Relaxed crystal structures

Tm2Mn2O7 (Fd-3m), relaxed in r2SCAN+U:
{"group": "Fd-3m", "origin": 2, "cell": {"a": 9.81}, "sites": [["Tm", "16c", 0, 0, 0], ["Mn", "16d", 0.5, 0.5, 0.5], ["O", "8a", 0.125, 0.125, 0.125], ["O", "48f", 0.4194, 0.125, 0.125]]}

Mn2Sc2O7 (Fd-3m), relaxed in r2SCAN+U:
{"group": "Fd-3m", "origin": 2, "cell": {"a": 9.59}, "sites": [["Sc", "16c", 0, 0, 0], ["Mn", "16d", 0.5, 0.5, 0.5], ["O", "8a", 0.125, 0.125, 0.125], ["O", "48f", 0.4149, 0.125, 0.125]]}

MnAl3O6 (P1), relaxed in r2SCAN+U:
{"group": "P1", "cell": {"a": 5.139, "b": 5.29, "c": 5.209, "alpha": 54.16, "beta": 55.88, "gamma": 56.21}, "sites": [["Mn", "1a", 0.352, 0.352, 0.352], ["Al", "1a", 0.1546, 0.1404, 0.1474], ["Al", "1a", 0.6569, 0.6412, 0.638], ["Al", "1a", 0.8489, 0.8463, 0.8509], ["O", "1a", 0.5609, 0.9096, 0.2473], ["O", "1a", 0.2573, 0.5497, 0.9358], ["O", "1a", 0.9422, 0.2468, 0.5585], ["O", "1a", 0.4377, 0.0468, 0.7636], ["O", "1a", 0.7657, 0.4372, 0.0422], ["O", "1a", 0.0221, 0.779, 0.4502]]}

Be3MnO5 (P31m), relaxed in r2SCAN+U:
{"group": "P31m", "cell": {"a": 4.699, "c": 11.002}, "sites": [["Mn", "2b", "1/3", "2/3", 0], ["Mn", "1a", 0, 0, 0.816], ["Be", "3c", 0.3361, 0, 0.2422], ["Be", "1a", 0, 0, 0.4414], ["Be", "2b", "1/3", "2/3", 0.4401], ["Be", "3c", 0.6558, 0, 0.6396], ["O", "3c", 0.3636, 0, 0.0952], ["O", "1a", 0, 0, 0.2898], ["O", "2b", "1/3", "2/3", 0.2925], ["O", "3c", 0.6628, 0, 0.4903], ["O", "3c", 0.3137, 0, 0.6879], ["O", "3c", 0.6655, 0, 0.9012]]}

Mn3Al8O18 (R-3), relaxed in r2SCAN+U:
{"group": "R-3", "cell": {"a": 4.765, "c": 38.395}, "sites": [["Mn", "3a", 0, 0, 0], ["Mn", "6c", 0, 0, 0.2785], ["Al", "6c", 0, 0, 0.382], ["Al", "6c", 0, 0, 0.4506], ["Al", "6c", 0, 0, 0.1037], ["Al", "6c", 0, 0, 0.1731], ["O", "18f", 0.3368, 0.0122, 0.028], ["O", "18f", 0.6368, 0.9754, 0.0825], ["O", "18f", 0.3049, -0.0009, 0.1386]]}

MnAl2O5 (C2/c), relaxed in r2SCAN+U:
{"group": "C2/c", "cell": {"a": 9.518, "b": 4.821, "c": 6.75, "beta": 111.57}, "sites": [["Mn", "4a", 0, 0, 0], ["Al", "8f", 0.1318, 0.4883, 0.2201], ["O", "8f", 0.9179, 0.3401, 0.0518], ["O", "4e", 0, 0.7997, 0.25], ["O", "8f", 0.1889, 0.1529, 0.1539]]}

Be10Mn3O16 (P2/m), relaxed in r2SCAN+U:
{"group": "P2/m", "cell": {"a": 18.46, "b": 2.728, "c": 4.408, "beta": 92.32}, "sites": [["Mn", "1a", 0, 0, 0], ["Mn", "2n", 0.1235, 0.5, 0.5267], ["Be", "2n", 0.2092, 0.5, 0.1183], ["Be", "2n", 0.2885, 0.5, 0.6373], ["Be", "2m", 0.3324, 0, 0.1416], ["Be", "2m", 0.4159, 0, 0.6572], ["Be", "2n", 0.4561, 0.5, 0.1658], ["O", "2n", 0.0424, 0.5, 0.2283], ["O", "2m", 0.081, 0, 0.7361], ["O", "2m", 0.1666, 0, 0.2748], ["O", "2n", 0.2068, 0.5, 0.767], ["O", "2n", 0.291, 0.5, 0.2597], ["O", "2m", 0.3312, 0, 0.7661], ["O", "2m", 0.4165, 0, 0.2817], ["O", "2n", 0.4555, 0.5, 0.7864]]}

Mn3Al8O18 (R-3), relaxed in r2SCAN:
{"group": "R-3", "cell": {"a": 4.76, "c": 38.358}, "sites": [["Mn", "3a", 0, 0, 0], ["Mn", "6c", 0, 0, 0.2788], ["Al", "6c", 0, 0, 0.382], ["Al", "6c", 0, 0, 0.4506], ["Al", "6c", 0, 0, 0.1036], ["Al", "6c", 0, 0, 0.1731], ["O", "18f", 0.3367, 0.013, 0.0279], ["O", "18f", 0.6369, 0.9759, 0.0824], ["O", "18f", 0.3049, -0.0009, 0.1386]]}

Mn3Al8O18 (P-1), relaxed in r2SCAN+U:
{"group": "P-1", "cell": {"a": 7.093, "b": 16.935, "c": 5.347, "alpha": 114.96, "beta": 116.15, "gamma": 75.35}, "sites": [["Mn", "1a", 0, 0, 0], ["Mn", "1f", 0.5, 0, 0.5], ["Mn", "2i", 0.0655, 0.2755, -0.002], ["Mn", "2i", 0.5634, 0.2783, 0.5054], ["Al", "2i", 0.2436, 0.0983, 0.9561], ["Al", "2i", 0.8196, 0.1768, 0.0411], ["Al", "2i", 0.3005, 0.3788, 0.9625], ["Al", "2i", 0.8851, 0.4515, 0.0435], ["Al", "2i", 0.7442, 0.1058, 0.4555], ["Al", "2i", 0.319, 0.172, 0.5434], ["Al", "2i", 0.8165, 0.3795, 0.4496], ["Al", "2i", 0.387, 0.4493, 0.5501], ["O", "2i", 0.8475, 0.0104, 0.2229], ["O", "2i", 0.0786, 0.1167, 0.2154], ["O", "2i", 0.3011, 0.2214, 0.2503], ["O", "2i", 0.5326, 0.3549, 0.3046], ["O", "2i", 0.7591, 0.4582, 0.2773], ["O", "2i", 0.9632, 0.5648, 0.2213], ["O", "2i", 0.1754, 0.6679, 0.2503], ["O", "2i", 0.4008, 0.7946, 0.2846], ["O", "2i", 0.6318, 0.9054, 0.2766], ["O", "2i", 0.465, 0.0715, 0.2843], ["O", "2i", 0.6942, 0.1835, 0.2769], ["O", "2i", 0.9134, 0.2841, 0.2191], ["O", "2i", 0.1435, 0.3914, 0.2142], ["O", "2i", 0.3506, 0.5013, 0.2406], ["O", "2i", 0.5705, 0.6273, 0.2701], ["O", "2i", 0.7801, 0.7326, 0.2185], ["O", "2i", 0.0139, 0.8413, 0.2193], ["O", "2i", 0.2373, 0.9445, 0.2498]]}

Mn3Al8O18 (P2/c), relaxed in r2SCAN+U:
{"group": "P2/c", "cell": {"a": 16.229, "b": 4.788, "c": 6.905, "beta": 108.45}, "sites": [["Mn", "2a", 0, 0, 0], ["Mn", "4g", 0.7794, 0.0048, 0.4266], ["Al", "4g", 0.9265, 0.4947, 0.0961], ["Al", "4g", 0.7304, 0.4998, 0.5767], ["Al", "4g", 0.5967, 0.497, 0.7426], ["Al", "4g", 0.5692, 0.0012, 0.9176], ["O", "2e", 0, 0.8038, 0.25], ["O", "2f", 0.5, 0.3049, 0.25], ["O", "4g", 0.9548, 0.341, 0.3709], ["O", "4g", 0.8903, 0.8424, 0.4735], ["O", "4g", 0.8271, 0.3271, 0.5652], ["O", "4g", 0.7764, 0.8381, 0.6742], ["O", "4g", 0.7172, 0.3392, 0.8087], ["O", "4g", 0.6674, 0.8061, 0.9115], ["O", "4g", 0.6127, 0.3525, 0.013], ["O", "4g", 0.5511, 0.8486, 0.1465]]}
